Relaxed structures from a DFT study of the intrinsic stacking fault on (111) in a random zinc-blende Zn0.833Mg0.167Se alloy

They can include metastable forms and reference structures, such as a clean host or a free molecule. Learned potentials proposed many of the starting structures, and made any amorphous part.

The alloy (Mg12Se72Zn60), relaxed in r2SCAN:
144
Lattice="12.1204 -6.9977 0 0 13.9954 0 0 -2.3326 19.8085" pbc="T T T"
Zn 10.152 -5.848 0.416
Zn 4.022 -2.339 0.42
Mg 8.062 -2.342 0.402
Zn 2.03 1.167 0.4
Zn 6.018 1.189 0.413
Mg 10.104 1.191 0.405
Zn 0.05 4.642 0.445
Zn 4.031 4.674 0.407
Zn 8.047 4.682 0.436
Zn 6.023 8.137 0.398
Zn 2.037 8.154 0.418
Zn 0.03 11.674 0.388
Se 5.998 8.128 2.85
Se 0.074 11.602 2.841
Se 10.195 -5.806 2.862
Se 4.059 -2.333 2.887
Se 8.091 -2.249 2.941
Se 2.04 1.177 2.863
Se 6.037 1.169 2.885
Se 8.005 4.616 2.89
Se 0.016 4.682 2.909
Se 4.012 4.68 2.868
Se 2.015 8.158 2.887
Se 10.08 1.169 2.96
Mg 8.085 -4.666 3.723
Zn 2.03 -1.158 3.652
Zn 6.056 -1.146 3.723
Zn 8.042 2.309 3.746
Zn 12.118 2.302 3.709
Zn 0.054 2.355 3.718
Zn 4.038 2.365 3.677
Zn 2.022 5.844 3.723
Zn 6.019 5.82 3.698
Mg 10.119 5.796 3.722
Zn 4.03 9.324 3.691
Zn 10.129 -1.152 3.756
Se 1.935 -1.127 6.102
Se 4.045 2.451 6.132
Se 6.119 -1.207 6.179
Se 10.124 -1.198 6.21
Se 0.02 2.343 6.188
Se 8.049 2.316 6.209
Se 12.026 2.277 6.163
Se 2.027 5.859 6.188
Se 6.079 5.861 6.166
Se 4.114 9.304 6.151
Se 8.128 -4.7 6.271
Se 10.086 5.818 6.279
Zn 12.093 -6.973 7.029
Zn 6.112 -3.529 7.006
Zn 10.132 -3.514 7.036
Mg 4.024 0.041 6.954
Zn 8.115 -0.026 7.003
Zn 12.118 -0.021 7.02
Zn 2.02 3.536 7.002
Zn 10.061 3.478 7.032
Zn 6.065 3.555 6.986
Zn 4.062 6.994 6.997
Mg 1.993 10.476 6.974
Zn 8.078 6.981 7.073
Se 6.057 3.606 9.445
Se 12.114 -6.999 9.495
Se 6.113 -3.534 9.462
Se 10.141 -3.528 9.491
Se 8.144 -0.055 9.466
Se 3.962 0.036 9.488
Se 2.032 3.512 9.469
Se 10.075 3.494 9.491
Se 0.017 6.976 9.486
Se 4.041 7.02 9.464
Se 8.09 6.997 9.526
Se 1.938 10.458 9.517
Zn 10.11 -5.841 10.331
Zn 8.123 -2.385 10.29
Zn 1.982 1.198 10.326
Mg 6.062 1.203 10.3
Zn 10.128 1.162 10.277
Zn 0.018 4.647 10.301
Zn 4.029 4.703 10.3
Zn 8.08 4.679 10.331
Zn 12.081 4.665 10.32
Zn 2.021 8.147 10.311
Zn 6.066 8.153 10.307
Mg 4.025 -2.35 10.359
Se 10.104 1.24 12.729
Se 10.106 -5.866 12.803
Se 8.077 -2.42 12.756
Se 2.012 1.162 12.792
Se 5.969 1.214 12.842
Se 0.003 4.585 12.759
Se 4.014 4.682 12.774
Se 8.06 4.663 12.803
Se 2.102 8.21 12.768
Se 6.052 8.157 12.775
Se 0.017 11.666 12.785
Se 4.057 -2.315 12.905
Zn 6.062 -3.535 13.644
Zn 10.102 -3.533 13.597
Zn 0.019 -0.015 13.609
Mg 8.062 -0.001 13.616
Zn 2.025 3.477 13.614
Zn 6.015 3.53 13.631
Zn 10.113 3.535 13.598
Mg 0.026 6.998 13.618
Zn 4.055 6.996 13.615
Zn 8.059 6.999 13.588
Zn 2.032 10.509 13.645
Zn 4.003 0.017 13.678
Se 8.005 7.047 16.044
Se 6.056 -3.497 16.105
Se 10.097 -3.388 16.062
Se 0.087 -0.053 16.065
Se 4.038 -0.015 16.139
Se 2.001 3.481 16.083
Se 5.969 3.463 16.088
Se 10.177 3.478 16.058
Se 4.013 6.981 16.08
Se 2.049 10.465 16.111
Se 8.077 0.045 16.173
Se 0.008 7.001 16.184
Mg 10.13 -5.808 16.874
Zn 4.042 -2.344 16.933
Zn 8.054 -2.294 16.904
Zn 2.038 1.164 16.934
Zn 0.02 4.667 16.933
Zn 3.994 4.66 16.915
Mg 8.068 4.653 16.914
Zn 2.033 8.153 16.95
Zn 6.001 8.168 16.904
Zn 0.051 11.634 16.915
Zn 6.031 1.163 16.951
Zn 10.115 1.187 16.95
Se 8.004 -2.286 19.347
Se 10.179 -5.862 19.427
Se 4.031 -2.346 19.401
Se 2.04 1.155 19.397
Se 6.042 1.184 19.412
Se 10.094 1.275 19.398
Se 0.064 4.614 19.391
Se 4.025 4.649 19.375
Se 2.026 8.147 19.406
Se 5.978 8.111 19.363
Se 0.031 11.658 19.378
Se 8.087 4.684 19.478

The alloy (Mg12Se72Zn60), relaxed in r2SCAN:
144
Lattice="12.1204 -6.9977 0 0 13.9954 0 2.0201 1.1663 19.8077" pbc="T T T"
Mg 8.067 -2.336 0.4
Zn 2.031 1.166 0.403
Zn 6.021 1.192 0.414
Mg 10.107 1.193 0.404
Zn 0.055 4.639 0.444
Zn 4.033 4.673 0.407
Zn 8.047 4.685 0.434
Zn 12.151 4.676 0.389
Zn 6.024 8.138 0.399
Zn 10.149 8.147 0.42
Zn 2.042 8.154 0.417
Zn 4.022 11.659 0.421
Se 12.193 4.603 2.843
Se 12.137 -2.317 2.907
Se 8.09 -2.247 2.938
Se 2.037 1.173 2.867
Se 6.036 1.169 2.886
Se 8.004 4.617 2.888
Se 4.011 4.678 2.866
Se 5.998 8.127 2.852
Se 2.017 8.157 2.888
Se 10.193 8.186 2.865
Se 4.057 11.661 2.889
Se 10.082 1.169 2.958
Zn 12.171 -4.642 3.718
Zn 6.054 -1.147 3.721
Zn 8.044 2.309 3.741
Zn 12.12 2.302 3.712
Zn 4.034 2.363 3.675
Zn 2.023 5.843 3.723
Zn 6.017 5.819 3.697
Mg 10.118 5.792 3.727
Zn 4.03 9.324 3.694
Mg 8.085 9.332 3.721
Zn 2.03 12.834 3.659
Zn 10.129 -1.154 3.751
Se 4.036 2.453 6.13
Se 1.937 12.865 6.111
Se 12.137 -4.648 6.189
Se 6.116 -1.207 6.176
Se 10.122 -1.198 6.204
Se 8.049 2.318 6.203
Se 12.029 2.28 6.167
Se 2.028 5.862 6.188
Se 6.079 5.86 6.164
Se 4.116 9.306 6.155
Se 10.087 5.81 6.285
Se 8.134 9.301 6.268
Zn 10.133 -3.508 7.049
Mg 4.026 0.047 6.957
Zn 8.113 -0.024 6.99
Zn 12.114 -0.022 7.011
Zn 2.015 3.542 7.009
Zn 6.06 3.549 6.975
Zn 10.059 3.468 7.044
Zn 4.064 6.995 6.999
Zn 12.093 7.028 7.021
Mg 1.995 10.473 6.992
Zn 6.118 10.467 7.005
Zn 8.079 6.985 7.062
Se 8.136 -0.053 9.449
Se 6.047 3.589 9.43
Se 10.14 -3.518 9.508
Se 3.969 0.049 9.492
Se 12.125 -0.03 9.474
Se 2.022 3.519 9.479
Se 10.066 3.471 9.509
Se 4.044 7.017 9.467
Se 8.086 7.004 9.513
Se 12.11 7.01 9.484
Se 1.94 10.444 9.54
Se 6.124 10.46 9.461
Zn 8.12 -2.364 10.296
Zn 12.135 -2.337 10.33
Zn 10.117 1.124 10.299
Zn 1.981 1.201 10.324
Mg 6.076 1.198 10.327
Zn 4.034 4.698 10.295
Zn 8.058 4.685 10.295
Zn 12.072 4.679 10.293
Zn 2.005 8.112 10.312
Zn 6.066 8.154 10.314
Zn 10.103 8.158 10.33
Mg 4.038 11.653 10.34
Se 12.112 4.748 12.743
Se 12.129 -2.367 12.801
Se 8.078 -2.342 12.769
Se 10.096 1.076 12.762
Se 2.038 1.173 12.789
Se 4.039 4.656 12.768
Se 7.98 4.708 12.753
Se 2.02 8.074 12.768
Se 6.031 8.179 12.784
Se 10.081 8.164 12.802
Se 6.079 1.186 12.882
Se 4.125 11.715 12.875
Zn 10.082 -3.495 13.589
Zn 8.079 -0.037 13.639
Zn 12.119 -0.039 13.606
Zn 2.045 3.488 13.602
Mg 10.062 3.503 13.595
Zn 4.045 6.964 13.614
Zn 8.036 7.011 13.599
Zn 12.131 7.041 13.604
Mg 2.029 10.49 13.633
Zn 6.095 10.489 13.644
Zn 4.057 0.037 13.671
Zn 6.032 3.517 13.653
Se 10.029 -3.45 16.044
Se 4.072 -0.019 16.131
Se 8.074 0.001 16.101
Se 12.116 0.11 16.068
Se 2.112 3.449 16.059
Se 6.066 3.487 16.118
Se 4.023 6.977 16.082
Se 7.992 6.951 16.063
Se 12.2 6.981 16.063
Se 6.044 10.474 16.103
Se 10.093 3.546 16.156
Se 2.024 10.497 16.196
Zn 8.03 -2.325 16.913
Mg 12.154 -2.311 16.876
Zn 2.07 1.146 16.923
Zn 6.069 1.165 16.936
Zn 10.07 1.209 16.897
Zn 4.066 4.66 16.928
Zn 8.054 4.661 16.948
Zn 12.13 4.687 16.948
Zn 6.023 8.147 16.912
Mg 10.083 8.149 16.908
Zn 2.042 8.162 16.938
Zn 4.055 11.654 16.946
Se 10.026 1.218 19.341
Se 12.202 -2.364 19.428
Se 2.05 1.164 19.384
Se 6.055 1.157 19.403
Se 4.065 4.65 19.392
Se 8.064 4.684 19.407
Se 12.113 4.776 19.396
Se 2.088 8.111 19.394
Se 6.049 8.146 19.373
Se 4.047 11.648 19.405
Se 8.003 11.614 19.369
Se 10.105 8.185 19.473

The alloy (Mg12Se72Zn60), relaxed in r2SCAN:
144
Lattice="12.1204 -6.9977 0 0 13.9954 0 -2.0201 1.1663 19.8076" pbc="T T T"
Zn 10.152 -5.853 0.418
Mg 8.062 -2.339 0.399
Zn 2.025 1.169 0.402
Zn 6.018 1.189 0.416
Mg 10.104 1.193 0.404
Zn 0.059 4.641 0.444
Zn 4.029 4.672 0.408
Zn 8.045 4.679 0.437
Zn 6.023 8.137 0.399
Zn 2.044 8.157 0.417
Zn 0.028 11.677 0.389
Zn 4.022 11.658 0.42
Se 0.073 11.602 2.841
Se 10.194 -5.812 2.863
Se 4.06 -2.333 2.888
Se 8.09 -2.247 2.938
Se 2.037 1.176 2.865
Se 6.037 1.167 2.888
Se 8.003 4.614 2.892
Se 0.021 4.681 2.907
Se 4.011 4.677 2.867
Se 6 8.125 2.852
Se 2.021 8.159 2.888
Se 10.08 1.17 2.958
Mg 8.086 -4.664 3.719
Zn 2.032 -1.159 3.652
Zn 10.131 -1.153 3.748
Zn 6.056 -1.148 3.726
Zn 8.043 2.308 3.748
Zn 0.05 2.355 3.717
Zn 4.036 2.363 3.677
Zn 2.025 5.846 3.724
Zn 6.017 5.818 3.701
Mg 10.118 5.79 3.728
Zn 0 9.3 3.704
Zn 4.035 9.326 3.695
Se 4.039 2.453 6.132
Se 1.935 12.868 6.102
Se 6.116 -1.204 6.182
Se 10.125 -1.196 6.202
Se 0.012 2.346 6.186
Se 8.047 2.319 6.213
Se 2.03 5.863 6.188
Se 6.074 5.859 6.17
Se -0.094 9.277 6.158
Se 4.121 9.311 6.156
Se 8.129 -4.689 6.267
Se 10.083 5.811 6.286
Zn 6.118 -3.524 7.021
Zn 10.13 -3.505 7.043
Zn -0.028 0.026 7.02
Mg 4.021 0.045 6.96
Zn 8.117 -0.026 6.994
Zn 2.011 3.538 6.997
Zn 10.064 3.47 7.044
Zn 6.059 3.55 6.992
Zn -0.003 6.979 7.01
Zn 4.062 7.003 7.003
Mg 1.993 10.474 6.973
Zn 8.074 6.99 7.057
Se 6.126 -3.529 9.481
Se 10.14 -3.515 9.501
Se 8.147 -0.058 9.453
Se -0.005 0.002 9.484
Se 3.959 0.043 9.495
Se 2.016 3.512 9.463
Se 10.085 3.473 9.507
Se 6.048 3.595 9.453
Se 0.015 6.975 9.473
Se 4.038 7.035 9.472
Se 8.085 7.014 9.506
Se 1.94 10.447 9.515
Zn 10.112 -5.837 10.31
Zn 8.129 -2.365 10.319
Zn 10.127 1.126 10.297
Zn 1.975 1.203 10.334
Mg 6.076 1.181 10.309
Zn 0.017 4.664 10.31
Zn 4.008 4.712 10.276
Zn 8.084 4.695 10.281
Zn 2.001 8.139 10.326
Zn 6.068 8.156 10.329
Mg 4.022 11.646 10.347
Zn -0.028 11.67 10.312
Se 3.943 4.713 12.738
Se 8.079 4.738 12.733
Se 10.123 -5.833 12.775
Se 8.089 -2.369 12.799
Se 10.103 1.079 12.759
Se 2.026 1.188 12.802
Se -0.001 4.654 12.776
Se 1.991 8.172 12.791
Se 6.041 8.165 12.803
Se 0.075 11.717 12.77
Se 6.058 1.087 12.855
Se 4.037 11.656 12.889
Zn 10.126 -3.518 13.595
Zn 0.021 0.024 13.627
Zn 8.095 -0.044 13.629
Zn 1.995 3.507 13.627
Mg 6.024 3.524 13.617
Mg 10.123 3.496 13.617
Zn 0.003 6.964 13.615
Zn 3.997 7.008 13.604
Zn 8.095 7.033 13.59
Zn 2.018 10.489 13.637
Zn 6.059 10.491 13.629
Zn 4.012 -0.011 13.662
Se 10.194 -3.555 16.053
Se 5.997 -3.456 16.078
Se 4.021 0.01 16.119
Se 8.082 0.103 16.088
Se 2.029 3.479 16.099
Se 3.95 6.95 16.068
Se -0.02 6.974 16.083
Se 8.161 6.978 16.052
Se 1.985 10.471 16.098
Se 0.038 13.968 16.097
Se 10.107 3.501 16.183
Se 6.053 3.552 16.172
Zn 10.158 -5.861 16.906
Mg 8.125 -2.317 16.892
Zn 2.016 1.166 16.942
Zn 6.029 1.209 16.897
Zn 10.126 1.168 16.942
Zn 0.03 4.653 16.917
Zn 8.096 4.69 16.947
Zn 1.978 8.146 16.911
Mg 6.047 8.137 16.916
Zn 0.008 11.658 16.949
Zn 3.978 11.667 16.903
Zn 4.006 4.658 16.951
Se 5.983 1.216 19.343
Se 10.132 -5.836 19.371
Se 8.164 -2.365 19.44
Se 2.007 1.158 19.406
Se 0.025 4.65 19.384
Se 4.019 4.681 19.409
Se 8.073 4.776 19.395
Se -1.951 8.115 19.397
Se 2.008 8.145 19.373
Se 3.957 11.611 19.364
Se 0.004 11.651 19.405
Se 6.065 8.179 19.479

The alloy (Mg12Se72Zn60), relaxed in r2SCAN:
144
Lattice="12.1204 -6.9977 0 0 13.9954 0 2.0201 1.1663 19.808" pbc="T T T"
Mg 8.063 -2.346 0.394
Zn 2.021 1.171 0.415
Zn 6.008 1.192 0.421
Mg 10.11 1.194 0.384
Zn 0.063 4.639 0.442
Zn 4.036 4.672 0.409
Zn 8.049 4.684 0.432
Zn 12.145 4.674 0.384
Zn 6.025 8.137 0.408
Zn 10.151 8.149 0.42
Zn 2.05 8.155 0.42
Zn 4.008 11.648 0.418
Se 12.192 4.601 2.836
Se 12.14 -2.316 2.906
Se 8.091 -2.249 2.934
Se 2.035 1.178 2.876
Se 6.033 1.171 2.891
Se 10.083 1.17 2.945
Se 8.008 4.616 2.885
Se 4.014 4.677 2.867
Se 6.001 8.128 2.859
Se 2.021 8.159 2.888
Se 10.194 8.19 2.866
Se 4.054 11.658 2.886
Zn 12.17 -4.638 3.726
Zn 10.13 -1.151 3.743
Zn 6.054 -1.149 3.716
Zn 8.048 2.308 3.737
Zn 12.118 2.3 3.704
Zn 4.035 2.366 3.685
Zn 2.025 5.844 3.721
Zn 6.022 5.817 3.697
Mg 10.12 5.794 3.723
Zn 4.033 9.325 3.7
Mg 8.087 9.335 3.726
Zn 2.027 12.834 3.653
Se 4.039 2.454 6.14
Se 1.93 12.865 6.103
Se 12.136 -4.646 6.196
Se 6.115 -1.207 6.172
Se 10.126 -1.195 6.199
Se 8.052 2.319 6.201
Se 12.028 2.278 6.159
Se 2.03 5.86 6.186
Se 6.082 5.857 6.163
Se 4.115 9.307 6.161
Se 10.086 5.813 6.28
Se 8.132 9.307 6.274
Mg 4.02 0.04 6.949
Zn 8.115 -0.025 6.984
Zn 12.119 -0.021 7.009
Zn 2.016 3.543 7.015
Zn 6.067 3.55 6.984
Zn 10.064 3.472 7.039
Zn 4.068 6.992 6.996
Zn 12.09 7.028 7.023
Mg 1.991 10.474 6.986
Zn 6.115 10.471 7.014
Zn 10.132 -3.501 7.052
Zn 8.079 6.989 7.058
Se 8.142 -0.049 9.442
Se 6.066 3.591 9.442
Se 10.141 -3.505 9.513
Se 3.953 0.031 9.482
Se 12.142 -0.023 9.473
Se 2.025 3.522 9.485
Se 10.081 3.481 9.502
Se 4.053 7.011 9.462
Se 8.091 7.012 9.507
Se 12.107 7.011 9.487
Se 1.932 10.451 9.532
Se 6.12 10.467 9.473
Zn 8.119 -2.355 10.3
Zn 12.138 -2.327 10.33
Zn 10.128 1.135 10.272
Zn 1.978 1.202 10.317
Mg 6.06 1.182 10.291
Zn 4.042 4.693 10.294
Zn 8.085 4.696 10.292
Zn 12.077 4.685 10.311
Zn 2.027 8.128 10.299
Zn 6.069 8.153 10.305
Zn 10.103 8.168 10.32
Mg 4.023 11.641 10.352
Se 10.105 1.092 12.725
Se 8.075 4.738 12.747
Se 8.057 -2.333 12.77
Se 12.135 -2.332 12.798
Se 5.98 1.115 12.833
Se 2.014 1.177 12.777
Se 4.067 4.643 12.763
Se 12.112 4.748 12.767
Se 2.104 8.112 12.751
Se 6.059 8.167 12.77
Se 10.089 8.196 12.786
Se 4.023 11.646 12.895
Zn 12.129 -4.67 13.583
Zn 10.082 -1.2 13.596
Zn 4.011 2.332 13.632
Mg 8.062 2.334 13.62
Mg 12.152 2.328 13.618
Zn 2.068 5.809 13.584
Zn 6.054 5.85 13.601
Zn 10.087 5.87 13.589
Zn 4.061 9.305 13.634
Zn 8.056 9.344 13.588
Zn 2.011 12.861 13.633
Zn 6.046 -1.193 13.657
Se 12.186 -4.719 16.035
Se 2.123 5.877 16.042
Se 6.026 -1.146 16.114
Se 10.017 -1.135 16.066
Se 4.046 2.344 16.1
Se 10.084 5.732 16.05
Se 6.077 5.838 16.076
Se 4.039 9.338 16.095
Se 8.005 9.365 16.05
Se 2.018 12.821 16.099
Se 8.044 2.337 16.167
Se 12.132 2.312 16.184
Zn 8.017 -2.326 16.908
Mg 12.152 -2.317 16.873
Zn 2.057 1.148 16.917
Zn 10.062 1.182 16.923
Zn 4.077 4.672 16.918
Zn 8.061 4.658 16.943
Zn 12.12 4.667 16.922
Mg 10.083 8.136 16.91
Zn 2.063 8.16 16.938
Zn 6.036 8.163 16.908
Zn 4.033 11.657 16.918
Zn 6.036 1.167 16.956
Se 12.207 -2.362 19.428
Se 2.05 1.163 19.384
Se 6.037 1.152 19.421
Se 10.015 1.214 19.365
Se 4.072 4.65 19.388
Se 8.066 4.683 19.406
Se 12.11 4.778 19.377
Se 2.1 8.112 19.396
Se 6.056 8.145 19.374
Se 4.032 11.641 19.386
Se 7.993 11.607 19.368
Se 10.105 8.186 19.477

The alloy (Mg12Se72Zn60), relaxed in r2SCAN:
144
Lattice="12.1204 -6.9977 0 0 13.9954 0 -2.0201 1.1663 19.8065" pbc="T T T"
Zn 10.153 -5.85 0.423
Mg 8.056 -2.338 0.378
Zn 2.023 1.17 0.407
Zn 6.004 1.195 0.425
Mg 10.099 1.197 0.379
Zn 4.038 4.663 0.407
Zn 8.045 4.681 0.427
Zn 6.026 8.139 0.412
Zn 2.049 8.157 0.426
Zn 0.022 11.68 0.393
Zn 4.01 11.657 0.422
Zn 0.064 4.635 0.453
Se 0.068 11.603 2.842
Se 10.193 -5.807 2.868
Se 4.054 -2.334 2.888
Se 8.088 -2.246 2.923
Se 2.036 1.177 2.87
Se 6.031 1.17 2.892
Se 10.08 1.171 2.941
Se 8.003 4.613 2.881
Se 0.021 4.681 2.912
Se 4.015 4.674 2.866
Se 6.001 8.13 2.863
Se 2.021 8.161 2.894
Mg 8.087 -4.656 3.725
Zn 2.027 -1.16 3.655
Zn 6.055 -1.15 3.718
Zn 10.126 -1.15 3.739
Zn 8.045 2.307 3.739
Zn 0.05 2.357 3.724
Zn 4.034 2.363 3.686
Zn 2.028 5.845 3.721
Zn 6.021 5.817 3.698
Mg 10.112 5.793 3.722
Zn -0.005 9.299 3.703
Zn 4.033 9.328 3.704
Se 4.043 2.452 6.14
Se 1.935 12.864 6.105
Se 6.115 -1.208 6.175
Se 10.125 -1.195 6.195
Se 8.052 2.317 6.202
Se 0.016 2.351 6.193
Se 2.034 5.861 6.185
Se 6.083 5.856 6.164
Se -0.092 9.276 6.157
Se 4.118 9.309 6.165
Se 8.131 -4.689 6.273
Se 10.085 5.814 6.278
Zn 6.118 -3.524 7.022
Zn 10.131 -3.5 7.048
Zn -0.028 0.028 7.015
Mg 4.023 0.041 6.959
Zn 8.114 -0.027 6.986
Zn 2.018 3.541 7.006
Zn 6.069 3.55 6.99
Zn 10.063 3.472 7.035
Zn 0 6.976 7.003
Zn 4.071 6.994 6.996
Mg 1.99 10.473 6.988
Zn 8.079 6.989 7.062
Se 8.135 -0.052 9.444
Se 6.121 -3.527 9.482
Se 10.136 -3.504 9.508
Se -0.01 0.009 9.476
Se 3.953 0.037 9.494
Se 2.027 3.518 9.474
Se 10.079 3.481 9.497
Se 6.066 3.594 9.45
Se 0.018 6.972 9.466
Se 4.054 7.013 9.462
Se 8.089 7.011 9.511
Se 1.929 10.446 9.535
Zn 10.11 -5.829 10.304
Zn 8.12 -2.355 10.317
Zn 10.124 1.134 10.261
Zn 1.97 1.204 10.32
Mg 6.063 1.186 10.306
Zn 0.02 4.663 10.312
Zn 4.035 4.695 10.291
Zn 8.09 4.695 10.301
Zn 2.024 8.119 10.299
Zn 6.069 8.154 10.317
Zn -0.047 11.682 10.307
Mg 4.019 11.642 10.351
Se 10.1 1.094 12.71
Se 10.113 -5.803 12.765
Se 8.066 -2.331 12.792
Se 1.995 1.183 12.782
Se 4.05 4.647 12.757
Se 0.027 4.652 12.774
Se 8.092 4.735 12.759
Se 2.1 8.095 12.752
Se 6.061 8.168 12.784
Se -0.015 11.748 12.763
Se 5.986 1.127 12.851
Se 4.014 11.652 12.893
Zn 8.093 -4.672 13.571
Zn 10.125 -1.197 13.572
Zn 1.999 -1.129 13.629
Zn -0.003 2.341 13.618
Zn 3.996 2.336 13.615
Zn 2.048 5.796 13.61
Zn 6.051 5.831 13.579
Zn 10.096 5.887 13.608
Mg 0.028 9.324 13.593
Zn 4.044 9.309 13.625
Zn 6.035 -1.188 13.662
Mg 8.076 2.333 13.652
Se 10.204 -1.114 16.036
Se 6.048 5.724 16.043
Se 8.151 9.274 16.026
Se 1.972 -1.136 16.094
Se 5.987 -1.141 16.117
Se 0.01 2.343 16.087
Se 3.993 2.337 16.079
Se 2.039 5.835 16.081
Se 10.105 5.821 16.079
Se 3.969 9.351 16.08
Se 8.1 2.314 16.208
Se 0.002 9.351 16.152
Zn 10.142 -5.854 16.904
Mg 8.13 -2.326 16.886
Zn 2.003 1.175 16.937
Zn 6.006 1.198 16.9
Zn 4.023 4.642 16.919
Zn 0.035 4.67 16.91
Zn 8.088 4.673 16.92
Mg 6.055 8.125 16.915
Zn 1.997 8.155 16.93
Zn -0.008 11.674 16.942
Zn 3.963 11.671 16.9
Zn 10.147 1.159 16.963
Se 5.962 1.225 19.347
Se 10.131 -5.834 19.374
Se 8.168 -2.364 19.437
Se 2.002 1.157 19.404
Se 0.029 4.649 19.383
Se 4.027 4.677 19.387
Se 8.072 4.784 19.375
Se -1.945 8.109 19.415
Se 2.016 8.141 19.392
Se -0.009 11.65 19.402
Se 3.944 11.608 19.364
Se 6.066 8.186 19.48

The alloy (Mg12Se72Zn60), relaxed in r2SCAN:
144
Lattice="12.1204 -6.9977 0 0 13.9954 0 0 -2.3326 19.8077" pbc="T T T"
Zn 10.151 -5.843 0.433
Zn 4.016 -2.343 0.419
Mg 8.061 -2.334 0.378
Zn 2.028 1.169 0.413
Zn 6.011 1.183 0.418
Mg 10.109 1.178 0.399
Zn 0.058 4.647 0.434
Zn 4.033 4.672 0.409
Zn 8.047 4.673 0.426
Zn 2.046 8.149 0.421
Zn 6.022 8.139 0.413
Zn 0.028 11.669 0.389
Se 0.072 11.6 2.841
Se 10.194 -5.805 2.876
Se 4.055 -2.336 2.886
Se 8.09 -2.247 2.923
Se 2.04 1.177 2.874
Se 6.036 1.166 2.887
Se 8.006 4.613 2.883
Se 0.019 4.684 2.9
Se 4.015 4.678 2.867
Se 5.998 8.129 2.862
Se 2.018 8.156 2.889
Se 10.081 1.165 2.954
Mg 8.085 -4.657 3.725
Zn 2.028 -1.161 3.654
Zn 6.056 -1.152 3.717
Zn 10.128 -1.157 3.746
Zn 8.045 2.308 3.74
Zn 12.117 2.301 3.706
Zn 0.054 2.362 3.722
Zn 4.039 2.365 3.682
Zn 2.025 5.842 3.721
Zn 6.023 5.817 3.698
Mg 10.117 5.792 3.725
Zn 4.029 9.325 3.7
Se 1.93 -1.129 6.104
Se 4.044 2.455 6.138
Se 6.116 -1.206 6.173
Se 10.126 -1.197 6.199
Se 8.051 2.32 6.204
Se 12.027 2.281 6.16
Se 0.017 2.354 6.193
Se 2.032 5.861 6.184
Se 6.084 5.859 6.165
Se 4.117 9.309 6.161
Se 8.131 -4.688 6.274
Se 10.086 5.814 6.282
Mg 4.021 0.042 6.949
Zn 12.09 -6.965 7.022
Zn 6.116 -3.522 7.017
Zn 8.115 -0.025 6.985
Zn 2.018 3.542 7.01
Zn 10.062 3.473 7.043
Zn 6.068 3.553 6.99
Zn 0 6.978 7.004
Zn 4.069 6.994 6.995
Mg 1.991 10.475 6.984
Zn 10.132 -3.502 7.05
Zn 8.081 6.99 7.064
Se 8.14 -0.051 9.443
Se 6.064 3.594 9.449
Se 12.104 -6.985 9.486
Se 6.123 -3.525 9.475
Se 10.138 -3.506 9.51
Se 3.949 0.03 9.482
Se 2.025 3.518 9.479
Se 10.078 3.479 9.507
Se 0.022 6.976 9.466
Se 4.054 7.01 9.462
Se 8.091 7.01 9.515
Se 1.933 10.444 9.529
Zn 10.103 -5.824 10.325
Zn 8.123 -2.354 10.31
Zn 10.129 1.129 10.27
Zn 1.974 1.2 10.319
Mg 6.057 1.182 10.287
Zn 0.017 4.67 10.313
Zn 4.034 4.693 10.295
Zn 8.085 4.695 10.308
Zn 12.079 4.683 10.301
Zn 2.028 8.121 10.302
Zn 6.069 8.158 10.305
Mg 4.02 -2.356 10.35
Se 10.109 1.081 12.722
Se 10.095 -5.785 12.793
Se 8.067 -2.327 12.783
Se 5.974 1.118 12.827
Se 2.007 1.179 12.78
Se 4.049 4.645 12.764
Se 0.015 4.669 12.775
Se 8.075 4.741 12.768
Se 2.106 8.103 12.755
Se 6.058 8.18 12.769
Se 0.001 11.745 12.754
Se 4.019 -2.348 12.892
Zn 8.056 -4.647 13.601
Zn 6.043 -1.191 13.649
Zn 10.105 -1.206 13.612
Zn 2.01 -1.132 13.638
Zn 4.006 2.333 13.628
Mg 8.067 2.317 13.615
Zn 0.015 2.353 13.589
Zn 2.045 5.802 13.603
Zn 6.033 5.861 13.583
Zn 10.108 5.879 13.576
Mg 0.032 9.325 13.601
Zn 4.054 9.309 13.636
Se 0.095 2.383 16.045
Se 10.169 5.778 16.031
Se 5.987 5.866 16.047
Se 7.995 -4.634 16.067
Se 2.024 -1.151 16.105
Se 6.026 -1.167 16.103
Se 10.113 -1.188 16.091
Se 4.05 2.342 16.096
Se 2.022 5.848 16.072
Se 3.998 9.342 16.098
Se 8.074 2.231 16.155
Se 0.007 9.312 16.161
Mg 10.13 -5.816 16.874
Zn 4.024 -2.335 16.929
Zn 8.049 -2.306 16.88
Zn 6.029 1.139 16.945
Zn 10.115 1.135 16.949
Zn 2.047 1.177 16.925
Zn 0.036 4.675 16.906
Zn 4.012 4.672 16.906
Mg 8.067 4.653 16.936
Zn 2.025 8.149 16.943
Zn 5.992 8.172 16.9
Zn 0.037 11.648 16.933
Se 7.999 -2.274 19.329
Se 10.185 -5.861 19.428
Se 4.023 -2.348 19.401
Se 2.046 1.152 19.393
Se 6.037 1.173 19.409
Se 10.097 1.258 19.4
Se 0.075 4.62 19.371
Se 4.035 4.647 19.374
Se 2.021 8.139 19.403
Se 5.975 8.109 19.362
Se 0.029 11.661 19.397
Se 8.086 4.688 19.497
